Relaxed structures: P-6m2 WC(10-11) on C2/c Pd5B2(201)

8 cells of WC(10-11) on 2 of Pd5B2(201), with [14-5-6] along [1-1-2]; the film is strained by +4.0% and −3.2% in the plane and −0.3% along its normal. The learned potential PET-MAD placed the film on the substrate, for up to three pairs of terminations. DFT then relaxed up to 6 Å on each side of the interface, with the rest of the substrate held and the rest of the film rigid, and the same atoms of each slab alone.

The interface (24 B, 56 C, 60 Pd and 56 W atoms), relaxed in r2SCAN+rVV10:
196
Lattice="2.4813 8.9328 0 -9.9254 0 0 0 0 38.4" pbc="T T F"
Pd -5.471 3.901 7.27
Pd -0.508 3.901 7.27
Pd -7.952 5.43 7.576
Pd -2.989 5.43 7.576
Pd -7.191 1.619 7.703
Pd -2.228 1.619 7.703
Pd -5.509 6.899 7.663
Pd -0.547 6.899 7.663
B -8.532 0.018 7.861
B -3.57 0.018 7.861
B -8.578 3.489 7.992
B -3.616 3.489 7.992
Pd -3.021 8.304 8.008
Pd 1.942 8.304 8.008
Pd -4.582 1.811 8.924
Pd 0.381 1.811 8.924
B -3.938 6.699 9.077
B 1.025 6.699 9.077
Pd -7.174 3.595 9.573
Pd -2.212 3.595 9.573
Pd -4.7 4.857 9.66
Pd 0.263 4.857 9.66
Pd -5.205 8.615 9.714
Pd -0.242 8.615 9.714
B -6.476 1.606 9.812
B -1.513 1.606 9.812
Pd -7.062 6.458 10.146
Pd -2.1 6.458 10.146
Pd -5.364 0.105 11.024
Pd -0.402 0.105 11.024
B -5.982 4.967 11.367
B -1.019 4.967 11.367
Pd -7.776 1.658 11.527
Pd -2.813 1.658 11.527
Pd -5.306 2.922 11.565
Pd -0.343 2.922 11.565
Pd -4.605 6.715 11.588
Pd 0.358 6.715 11.588
B -5.955 8.559 11.809
B -0.992 8.559 11.809
Pd -7.901 4.496 12.109
Pd -2.939 4.496 12.109
Pd -6.994 7.06 12.98
Pd -2.036 7.088 12.973
B -8.89 2.933 13.206
B -3.986 3.01 13.287
Pd -4.568 8.725 13.446
Pd -9.555 0.936 13.536
Pd -5.312 4.764 13.539
Pd -0.361 4.781 13.476
Pd 0.404 8.649 13.466
Pd -4.562 1.008 13.586
B 0.983 6.63 13.666
B -4.003 6.699 13.712
Pd -6.984 2.57 14.109
Pd -2.054 2.58 14.051
Pd -7.928 5.102 14.862
Pd -2.927 5.166 14.869
B -5.908 1.118 15.291
B -0.926 1.135 15.264
Pd -5.396 6.819 15.306
Pd 0.375 2.87 15.354
Pd -0.332 6.68 15.351
Pd -2.897 8.034 15.526
Pd -4.678 2.866 15.579
B -1.002 4.675 15.605
B -6.016 4.747 15.661
Pd 2.184 8.127 15.684
Pd -2.847 0.636 15.963
Pd -7.665 0.844 16.364
Pd -2.118 3.238 16.847
B -1.468 8.015 17.003
Pd -4.514 5.045 17.141
B -8.525 2.613 17.248
Pd 0.41 4.605 17.321
Pd -7.153 5.875 17.312
Pd -2.043 6.034 17.442
Pd -0.293 1.333 17.548
Pd -4.902 0.9 17.685
B -4.024 2.984 17.731
Pd -6.53 3.195 17.686
B -7.455 7.955 17.725
Pd 0.332 7.462 17.843
Pd -4.446 7.613 17.913
W -2.748 2.197 19.536
W -6.811 1.017 19.613
W -8.622 3.272 19.58
W -4.555 4.366 19.62
W -0.554 5.507 19.626
W -6.409 6.699 19.623
W -2.386 7.745 19.61
W 1.691 8.853 19.693
C -4.529 0.893 19.892
C -0.479 1.996 19.892
C -6.4 3.113 19.904
C -8.221 5.354 19.947
C -4.21 6.505 19.882
C -2.332 4.253 19.967
C -0.134 7.582 19.953
C -6.031 8.731 20.039
W -3.166 0.077 21.443
W -5.034 2.295 21.439
W -1.013 3.406 21.447
W -6.895 4.536 21.441
W -9.066 1.199 21.492
W -2.864 5.647 21.459
W 1.183 6.75 21.473
W -4.716 7.882 21.498
C -2.787 2.157 21.738
C -6.801 1.038 21.76
C -8.662 3.278 21.767
C -4.632 4.385 21.765
C -0.603 5.49 21.775
C -6.49 6.619 21.784
C -2.445 7.742 21.757
C 1.578 8.85 21.805
W -5.465 0.205 23.347
W -7.327 2.441 23.349
W -3.302 3.55 23.345
W 0.73 4.665 23.348
W -1.128 6.903 23.346
W -1.446 1.321 23.353
W -5.162 5.78 23.353
W -7.021 8.017 23.365
C -5.083 2.285 23.648
C -1.056 3.401 23.649
C -3.221 0.054 23.651
C -9.111 1.172 23.667
C -6.943 4.519 23.652
C -2.905 5.633 23.655
C 1.123 6.748 23.665
C -4.77 7.868 23.666
W -7.779 0.341 25.226
W -3.747 1.458 25.226
W 0.285 2.574 25.226
W -5.608 3.691 25.226
W -1.576 4.808 25.226
W -7.469 5.924 25.226
W -3.437 7.041 25.226
W 0.596 8.157 25.226
C -5.525 0.189 25.54
C -1.493 1.305 25.54
C -7.386 2.422 25.54
C -3.354 3.538 25.54
C 0.678 4.655 25.54
C -5.215 5.772 25.54
C -1.183 6.888 25.54
C -7.076 8.005 25.54
W -0.149 0.483 27.111
W -6.042 1.6 27.111
W -2.01 2.717 27.111
W -7.903 3.833 27.111
W -3.871 4.95 27.111
W 0.161 6.066 27.111
W -5.732 7.183 27.111
W -1.7 8.3 27.111
C -7.829 0.331 27.415
C -3.797 1.448 27.415
C 0.235 2.564 27.415
C -5.658 3.681 27.415
C -1.626 4.798 27.415
C -7.519 5.914 27.415
C -3.487 7.031 27.415
C 0.545 8.147 27.415
W -2.45 0.625 29.01
W -8.343 1.741 29.01
W -4.311 2.858 29.01
W -0.279 3.974 29.01
W -6.172 5.091 29.01
W -2.14 6.207 29.01
W 1.893 7.324 29.01
W -4.001 8.441 29.01
C -0.181 0.471 29.302
C -6.074 1.587 29.302
C -2.042 2.704 29.302
C -7.935 3.821 29.302
C -3.903 4.937 29.302
C 0.13 6.054 29.302
C -5.764 7.17 29.302
C -1.731 8.287 29.302
W -4.708 0.782 30.854
W -0.676 1.898 30.854
W -6.569 3.015 30.854
W -2.537 4.131 30.854
W -8.431 5.248 30.854
W -4.398 6.365 30.854
W -0.366 7.481 30.854
W -6.259 8.598 30.854
C -2.518 0.591 31.136
C -8.411 1.707 31.136
C -4.379 2.824 31.136
C -0.347 3.94 31.136
C -6.24 5.057 31.136
C -2.208 6.174 31.136
C 1.825 7.29 31.136
C -4.069 8.407 31.136

The strained slab of P-6m2 WC(10-11) alone (56 C and 56 W atoms), relaxed in r2SCAN+rVV10:
112
Lattice="2.4813 8.9328 0 -9.9254 0 0 0 0 25.6" pbc="T T F"
W -6.72 1.082 7.065
W -2.688 2.198 7.065
W -8.581 3.315 7.065
W -4.549 4.431 7.065
W -0.517 5.548 7.065
W -6.41 6.665 7.065
W -2.378 7.781 7.065
W 1.654 8.898 7.065
C -4.482 0.926 7.278
C -0.45 2.043 7.278
C -6.343 3.16 7.278
C -2.311 4.276 7.278
C -8.204 5.393 7.278
C -4.172 6.51 7.278
C -0.139 7.626 7.278
C -6.032 8.743 7.278
W -3.148 0.091 8.858
W -9.041 1.208 8.858
W -5.009 2.324 8.858
W -0.977 3.441 8.858
W -6.87 4.558 8.858
W -2.837 5.674 8.858
W 1.195 6.791 8.858
W -4.699 7.907 8.858
C -6.785 1.063 9.147
C -2.753 2.18 9.147
C -8.646 3.296 9.147
C -4.614 4.413 9.147
C -0.582 5.529 9.147
C -6.475 6.646 9.147
C -2.443 7.763 9.147
C 1.589 8.879 9.147
W -5.449 0.226 10.738
W -1.417 1.343 10.738
W -7.31 2.459 10.738
W -3.278 3.576 10.738
W 0.754 4.693 10.738
W -5.139 5.809 10.738
W -1.107 6.926 10.738
W -7 8.043 10.738
C -3.199 0.075 11.048
C -9.092 1.192 11.048
C -5.06 2.308 11.048
C -1.028 3.425 11.048
C -6.921 4.541 11.048
C -2.889 5.658 11.048
C 1.144 6.774 11.048
C -4.75 7.891 11.048
W -7.757 0.364 12.617
W -3.725 1.48 12.617
W 0.307 2.597 12.617
W -5.586 3.714 12.617
W -1.554 4.83 12.617
W -7.447 5.947 12.617
W -3.415 7.063 12.617
W 0.617 8.18 12.617
C -5.503 0.211 12.93
C -1.471 1.328 12.93
C -7.364 2.445 12.93
C -3.332 3.561 12.93
C 0.7 4.678 12.93
C -5.193 5.794 12.93
C -1.161 6.911 12.93
C -7.054 8.027 12.93
W -0.127 0.506 14.502
W -6.021 1.623 14.502
W -1.988 2.739 14.502
W -7.882 3.856 14.502
W -3.849 4.973 14.502
W 0.183 6.089 14.502
W -5.71 7.206 14.502
W -1.678 8.322 14.502
C -7.807 0.354 14.806
C -3.775 1.47 14.806
C 0.257 2.587 14.806
C -5.636 3.704 14.806
C -1.604 4.82 14.806
C -7.497 5.937 14.806
C -3.465 7.053 14.806
C 0.567 8.17 14.806
W -2.428 0.647 16.401
W -8.321 1.764 16.401
W -4.289 2.88 16.401
W -0.257 3.997 16.401
W -6.15 5.114 16.401
W -2.118 6.23 16.401
W 1.914 7.347 16.401
W -3.979 8.463 16.401
C -0.159 0.493 16.692
C -6.052 1.61 16.692
C -2.02 2.727 16.692
C -7.913 3.843 16.692
C -3.881 4.96 16.692
C 0.151 6.077 16.692
C -5.742 7.193 16.692
C -1.71 8.31 16.692
W -4.687 0.804 18.245
W -0.654 1.921 18.245
W -6.548 3.038 18.245
W -2.515 4.154 18.245
W -8.409 5.271 18.245
W -4.377 6.387 18.245
W -0.344 7.504 18.245
W -6.237 8.62 18.245
C -2.496 0.613 18.526
C -8.389 1.73 18.526
C -4.357 2.846 18.526
C -0.325 3.963 18.526
C -6.218 5.08 18.526
C -2.186 6.196 18.526
C 1.846 7.313 18.526
C -4.047 8.43 18.526

The interface (24 B, 56 C, 60 Pd and 56 W atoms), relaxed in r2SCAN+rVV10:
196
Lattice="2.4813 8.9328 0 -9.9254 0 0 0 0 38.4" pbc="T T F"
Pd -7.891 5.455 7.342
Pd -2.929 5.455 7.342
Pd -5.521 7.062 7.319
Pd -0.558 7.062 7.319
Pd -7.245 1.705 7.439
Pd -2.282 1.705 7.439
B -8.598 0.14 7.572
B -3.635 0.14 7.572
Pd -3.061 8.361 7.739
Pd 1.902 8.361 7.739
B -8.569 3.557 7.814
B -3.606 3.557 7.814
Pd -4.677 1.93 8.522
Pd 0.286 1.93 8.522
B -3.983 6.704 8.75
B 0.98 6.704 8.75
Pd -4.866 4.841 9.091
Pd 0.097 4.841 9.091
Pd -7.263 3.622 9.373
Pd -2.301 3.622 9.373
Pd -5.257 8.677 9.426
Pd -0.294 8.677 9.426
B -6.496 1.648 9.549
B -1.533 1.648 9.549
Pd -7.098 6.491 9.838
Pd -2.135 6.491 9.838
Pd -5.376 0.132 10.68
Pd -0.413 0.132 10.68
B -5.99 4.969 10.993
B -1.027 4.969 10.993
Pd -5.249 2.969 11.189
Pd -0.286 2.969 11.189
Pd -4.628 6.676 11.196
Pd 0.334 6.676 11.196
Pd -7.749 1.673 11.264
Pd -2.786 1.673 11.264
B -5.981 8.581 11.508
B -1.018 8.581 11.508
Pd -7.889 4.535 11.842
Pd -2.926 4.535 11.842
Pd -6.973 7.052 12.647
Pd -2.033 7.058 12.65
B -8.95 2.992 12.912
B -3.937 2.976 12.922
Pd -4.546 8.569 13.08
Pd 0.391 8.564 13.131
Pd -9.573 0.993 13.209
Pd -4.621 0.98 13.177
Pd -5.324 4.832 13.176
Pd -0.328 4.841 13.155
B -3.997 6.551 13.374
B 1.025 6.561 13.375
Pd -7.035 2.582 13.716
Pd -1.999 2.618 13.785
B -1.14 0.883 14.69
Pd -2.937 5.142 14.691
Pd -7.846 5.157 14.729
B -5.978 1.009 14.82
Pd -4.757 2.927 15.045
Pd 0.422 3.049 15.116
Pd -0.384 6.68 15.13
Pd -5.306 6.619 15.216
Pd -2.859 7.94 15.216
Pd 2.168 7.914 15.213
B -0.958 4.686 15.25
Pd -7.929 0.58 15.406
Pd -3.09 0.673 15.492
B -6.005 4.679 15.567
Pd -0.573 1.182 16.75
Pd -1.915 3.491 16.757
B -6.228 8.071 16.808
B -1.525 8.143 16.844
B -3.82 2.601 16.873
Pd -7.09 3.375 17.008
Pd -5.41 1.055 17.084
Pd -4.449 4.585 17.131
Pd 0.459 4.931 17.185
B 0.739 2.854 17.346
Pd -6.991 6.192 17.486
Pd 0.525 7.785 17.453
Pd -1.935 6.23 17.614
Pd -4.292 7.5 17.643
Pd -8.161 1.014 17.922
Pd -2.928 1.246 18.124
W -0.454 0.926 19.546
W -8.194 4.222 19.495
W -2.096 8.663 19.528
W -6.308 2.058 19.558
W -2.318 3.278 19.571
W -4.194 5.402 19.554
W -0.114 6.447 19.56
W -6.093 7.659 19.57
C -1.941 5.299 19.846
C -7.801 6.315 19.822
C -3.859 7.473 19.845
C 0.237 8.541 19.811
C -4.138 1.833 19.877
C -0.076 3.006 19.885
C -5.951 4.112 19.886
C -8.167 0.776 19.957
W -2.784 1.046 21.374
W -8.685 2.19 21.417
W -4.623 3.287 21.391
W -0.598 4.406 21.406
W -6.499 5.509 21.392
W -2.473 6.64 21.406
W 1.561 7.751 21.383
W -4.33 8.879 21.407
C -0.537 0.909 21.691
C -6.394 2.026 21.709
C -2.377 3.14 21.689
C -8.263 4.26 21.698
C -4.238 5.376 21.706
C -0.195 6.49 21.702
C -6.108 7.607 21.702
C -2.076 8.717 21.687
W -9.116 0.076 23.284
W -5.076 1.191 23.28
W -1.049 2.306 23.282
W -6.937 3.426 23.284
W -2.904 4.54 23.287
W 1.127 5.659 23.282
W -4.769 6.775 23.282
W -0.735 7.894 23.279
C -2.833 1.041 23.575
C -8.725 2.156 23.596
C -4.683 3.275 23.586
C -0.654 4.39 23.592
C -6.549 5.508 23.588
C -2.518 6.622 23.594
C 1.513 7.743 23.584
C -4.383 8.858 23.593
W -1.493 0.214 25.158
W -7.386 1.331 25.158
W -3.354 2.448 25.158
W 0.678 3.564 25.158
W -5.215 4.681 25.158
W -1.183 5.798 25.158
W -7.076 6.914 25.158
W -3.044 8.031 25.158
C -9.165 0.062 25.472
C -5.133 1.179 25.472
C -1.1 2.295 25.472
C -6.994 3.412 25.472
C -2.961 4.528 25.472
C 1.071 5.645 25.472
C -4.822 6.761 25.472
C -0.79 7.878 25.472
W -3.789 0.357 27.043
W 0.244 1.473 27.043
W -5.65 2.59 27.043
W -1.617 3.707 27.043
W -7.511 4.823 27.043
W -3.478 5.94 27.043
W 0.554 7.056 27.043
W -5.339 8.173 27.043
C -1.543 0.205 27.347
C -7.436 1.321 27.347
C -3.404 2.438 27.347
C 0.628 3.554 27.347
C -5.265 4.671 27.347
C -1.233 5.788 27.347
C -7.126 6.904 27.347
C -3.094 8.021 27.347
W -6.089 0.498 28.942
W -2.057 1.615 28.942
W -7.95 2.731 28.942
W -3.918 3.848 28.942
W 0.114 4.964 28.942
W -5.779 6.081 28.942
W -1.747 7.197 28.942
W 2.285 8.314 28.942
C -3.82 0.344 29.233
C 0.212 1.461 29.233
C -5.681 2.577 29.233
C -1.649 3.694 29.233
C -7.542 4.811 29.233
C -3.51 5.927 29.233
C 0.522 7.044 29.233
C -5.371 8.16 29.233
W -8.348 0.655 30.786
W -4.316 1.772 30.786
W -0.284 2.888 30.786
W -6.177 4.005 30.786
W -2.144 5.121 30.786
W -8.038 6.238 30.786
W -4.005 7.355 30.786
W 0.027 8.471 30.786
C -6.157 0.464 31.067
C -2.125 1.581 31.067
C -8.018 2.697 31.067
C -3.986 3.814 31.067
C 0.046 4.93 31.067
C -5.847 6.047 31.067
C -1.815 7.164 31.067
C 2.217 8.28 31.067

The interface (24 B, 56 C, 60 Pd and 56 W atoms), relaxed in r2SCAN+rVV10:
196
Lattice="2.4813 8.9328 0 -9.9254 0 0 0 0 38.4" pbc="T T F"
Pd -9.289 1.421 7.032
Pd -4.326 1.421 7.032
Pd -5.368 3.898 7.771
Pd -0.405 3.898 7.771
Pd -7.868 5.337 8.063
Pd -2.905 5.337 8.063
Pd -5.383 6.84 8.093
Pd -0.42 6.84 8.093
B -5.842 8.913 8.129
B -0.879 8.913 8.129
Pd -6.91 1.601 8.285
Pd -1.947 1.601 8.285
B -8.42 3.303 8.273
B -3.458 3.303 8.273
Pd -2.844 8.251 8.596
Pd 2.119 8.251 8.596
B -3.871 6.657 9.537
B 1.092 6.657 9.537
Pd -9.382 1.929 9.674
Pd -4.42 1.929 9.674
Pd -7.117 3.604 10.084
Pd -2.154 3.604 10.084
Pd -5.186 8.575 10.144
Pd -0.224 8.575 10.144
Pd -4.646 4.856 10.191
Pd 0.317 4.856 10.191
B -6.393 1.618 10.391
B -1.43 1.618 10.391
Pd -7.036 6.439 10.675
Pd -2.073 6.439 10.675
Pd -5.381 0.064 11.563
Pd -0.419 0.064 11.563
B -5.967 4.949 11.867
B -1.005 4.949 11.867
Pd -7.784 1.623 12.027
Pd -2.822 1.623 12.027
Pd -5.321 2.917 12.117
Pd -0.358 2.917 12.117
Pd -4.601 6.723 12.116
Pd 0.362 6.723 12.116
B -5.927 8.521 12.264
B -0.964 8.521 12.264
Pd -7.903 4.487 12.615
Pd -2.94 4.487 12.615
Pd -2.034 6.968 13.322
Pd -7.003 7.019 13.484
B -8.911 2.934 13.73
B -3.898 2.934 13.724
Pd -4.606 0.963 13.969
Pd -0.308 4.885 14.038
Pd -9.578 0.922 14.056
Pd -5.293 4.847 14.082
Pd -4.673 8.583 14.06
Pd 0.305 8.562 14.131
B -3.954 6.606 14.239
B 1.026 6.61 14.321
Pd -6.996 2.515 14.525
Pd -2.029 2.542 14.667
Pd -2.866 5.117 15.448
B -6.064 0.89 15.543
Pd -7.822 5.119 15.512
B -1.041 0.883 15.603
Pd -2.6 7.904 15.672
Pd 0.44 2.952 15.822
Pd -4.672 2.84 15.862
B -0.938 4.535 16.071
Pd -7.705 7.923 16.12
Pd -5.132 6.644 16.208
B -5.885 4.673 16.252
Pd -0.25 6.567 16.259
Pd -7.913 0.514 16.624
Pd -2.812 0.643 16.758
Pd -7.1 2.983 17.383
Pd -2.236 3.465 17.533
B -1.349 7.899 17.481
Pd -5.322 0.647 17.659
Pd -0.394 1.299 17.71
B -3.913 2.226 17.741
B -6.309 7.968 17.815
Pd 0.235 4.515 18.021
Pd -6.995 5.96 18.02
Pd -2.981 6.678 17.986
Pd -4.782 4.2 18.134
B -8.842 2.646 18.616
W -4.929 7.303 19.795
W -0.856 8.45 19.765
W -9.169 0.512 19.869
W -5.234 1.809 19.896
W -1.169 2.804 19.875
W -7.082 3.951 19.897
W -2.96 5.002 19.929
W 0.991 6.236 19.899
C -0.736 4.896 20.146
C -2.654 7.104 20.14
C -6.962 0.431 20.201
C -2.964 1.574 20.198
C -8.815 2.644 20.197
C -4.838 3.839 20.236
C -6.727 6.029 20.19
C 1.379 8.273 20.178
W -1.633 0.724 21.704
W -7.508 1.826 21.727
W -3.478 2.954 21.734
W 0.554 4.073 21.726
W -5.357 5.219 21.726
W -1.302 6.325 21.696
W -7.219 7.438 21.73
W -3.168 8.536 21.682
C -9.286 0.577 22.026
C -5.254 1.69 22.027
C -1.214 2.808 22.035
C -7.123 3.934 22.039
C -3.064 5.051 22.033
C 0.938 6.166 22.013
C -4.949 7.287 21.988
C -0.923 8.398 22
W -3.924 0.857 23.6
W 0.106 1.978 23.604
W -5.786 3.099 23.608
W -1.75 4.215 23.606
W -7.648 5.332 23.609
W -3.613 6.453 23.597
W 0.413 7.566 23.602
W -5.474 8.677 23.6
C -1.679 0.71 23.907
C -7.566 1.826 23.914
C -3.534 2.944 23.915
C 0.493 4.062 23.91
C -5.396 5.181 23.912
C -1.365 6.3 23.903
C -7.26 7.414 23.911
C -3.226 8.528 23.895
W -6.236 1.001 25.479
W -2.204 2.118 25.479
W -8.097 3.235 25.479
W -4.065 4.351 25.479
W -0.033 5.468 25.479
W -5.926 6.584 25.479
W -1.894 7.701 25.479
W 2.139 8.818 25.479
C -3.982 0.849 25.793
C 0.05 1.966 25.793
C -5.843 3.082 25.793
C -1.811 4.199 25.793
C -7.704 5.315 25.793
C -3.672 6.432 25.793
C 0.36 7.548 25.793
C -5.533 8.665 25.793
W -2.638 0.027 27.364
W -8.531 1.144 27.364
W -4.499 2.26 27.364
W -0.467 3.377 27.364
W -6.36 4.494 27.364
W -2.328 5.61 27.364
W 1.704 6.727 27.364
W -4.189 7.843 27.364
C -6.286 0.992 27.668
C -2.254 2.108 27.668
C -8.147 3.225 27.668
C -4.115 4.341 27.668
C -0.083 5.458 27.668
C -5.976 6.574 27.668
C -1.944 7.691 27.668
C 2.089 8.808 27.668
W -4.939 0.168 29.263
W -0.907 1.285 29.263
W -6.8 2.401 29.263
W -2.768 3.518 29.263
W 1.264 4.635 29.263
W -4.629 5.751 29.263
W -0.597 6.868 29.263
W -6.49 7.984 29.263
C -2.67 0.015 29.554
C -8.563 1.131 29.554
C -4.531 2.248 29.554
C -0.499 3.364 29.554
C -6.392 4.481 29.554
C -2.36 5.598 29.554
C 1.673 6.714 29.554
C -4.221 7.831 29.554
W -7.198 0.325 31.107
W -3.165 1.442 31.107
W -9.059 2.558 31.107
W -5.026 3.675 31.107
W -0.994 4.792 31.107
W -6.887 5.908 31.107
W -2.855 7.025 31.107
W 1.177 8.142 31.107
C -5.007 0.134 31.388
C -0.975 1.251 31.388
C -6.868 2.368 31.388
C -2.836 3.484 31.388
C 1.196 4.601 31.388
C -4.697 5.717 31.388
C -0.664 6.834 31.388
C -6.558 7.95 31.388
